Relaxed crystal structures

Lu4Ni2C4N (Pmm2), relaxed in r2SCAN+rVV10:
{"group": "Pmm2", "cell": {"a": 3.481, "b": 11.136, "c": 3.584}, "sites": [["Lu", "1a", 0, 0, 0], ["Lu", "1d", 0.5, 0.5, 0.2117], ["Lu", "2g", 0, 0.2996, 0.7106], ["Ni", "2h", 0.5, 0.1172, 0.5076], ["C", "2h", 0.5, 0.1692, 0.0106], ["C", "2h", 0.5, 0.2801, 0.2059], ["N", "1b", 0, 0.5, 0.7136]]}

LiNiN (P4/mmm), relaxed in r2SCAN+rVV10:
{"group": "P4/mmm", "cell": {"a": 3.066, "c": 3.414}, "sites": [["Li", "1a", 0, 0, 0], ["Ni", "1d", 0.5, 0.5, 0.5], ["N", "1c", 0.5, 0.5, 0]]}

Li5Ni3N3 (P-62m), relaxed in r2SCAN+rVV10:
{"group": "P-62m", "cell": {"a": 6.442, "c": 3.437}, "sites": [["N", "3f", 0.3661, 0, 0], ["Ni", "3g", 0.3669, 0, 0.5], ["Li", "3f", 0.7364, 0, 0], ["Li", "2c", "1/3", "2/3", 0]]}

Li5Ni3N3 (P-62m), relaxed in PBE:
{"group": "P-62m", "cell": {"a": 6.536, "c": 3.468}, "sites": [["N", "3f", 0.3645, 0, 0], ["Ni", "3g", 0.3656, 0, 0.5], ["Li", "3f", 0.7374, 0, 0], ["Li", "2c", "1/3", "2/3", 0]]}

NaLi2Ni2N2 (Cmmm), relaxed in r2SCAN+rVV10:
{"group": "Cmmm", "cell": {"a": 3.732, "b": 13.71, "c": 3.419}, "sites": [["N", "4i", 0, 0.1399, 0], ["Ni", "4j", 0, 0.1406, 0.5], ["Li", "4i", 0, 0.3009, 0], ["Na", "2b", 0.5, 0, 0]]}

KLi2Ni2N2 (Cmmm), relaxed in r2SCAN+rVV10:
{"group": "Cmmm", "cell": {"a": 3.863, "b": 15.001, "c": 3.419}, "sites": [["N", "4i", 0, 0.1522, 0], ["Ni", "4j", 0, 0.1533, 0.5], ["Li", "4i", 0, 0.2981, 0], ["K", "2b", 0.5, 0, 0]]}

CaNiBN (P4/nmm), relaxed in r2SCAN+rVV10:
{"group": "P4/nmm", "origin": 2, "cell": {"a": 3.494, "c": 7.571}, "sites": [["Ni", "2a", 0.75, 0.25, 0], ["B", "2c", 0.25, 0.25, 0.1529], ["N", "2c", 0.25, 0.25, 0.3362], ["Ca", "2c", 0.25, 0.25, 0.6582]]}

KNa2Ni2N2 (Cmmm), relaxed in r2SCAN+rVV10:
{"group": "Cmmm", "cell": {"a": 4.401, "b": 16.105, "c": 3.408}, "sites": [["N", "4i", 0, 0.1351, 0], ["Ni", "4j", 0, 0.1361, 0.5], ["Na", "4i", 0, 0.3009, 0], ["K", "2b", 0.5, 0, 0]]}

KNa2Ni2N2 (P4/mbm), relaxed in r2SCAN+rVV10:
{"group": "P4/mbm", "cell": {"a": 8.356, "c": 3.41}, "sites": [["K", "2a", 0, 0, 0], ["N", "4g", 0.1726, 0.6726, 0], ["Ni", "4h", 0.1726, 0.6726, 0.5], ["Na", "4g", 0.622, 0.122, 0]]}

KNa2Ni2N2 (Immm), relaxed in r2SCAN+rVV10:
{"group": "Immm", "cell": {"a": 4.259, "b": 16.815, "c": 3.409}, "sites": [["N", "4g", 0, 0.1281, 0], ["Ni", "4h", 0, 0.1296, 0.5], ["Na", "4h", 0, 0.3038, 0.5], ["K", "2b", 0, 0.5, 0.5]]}
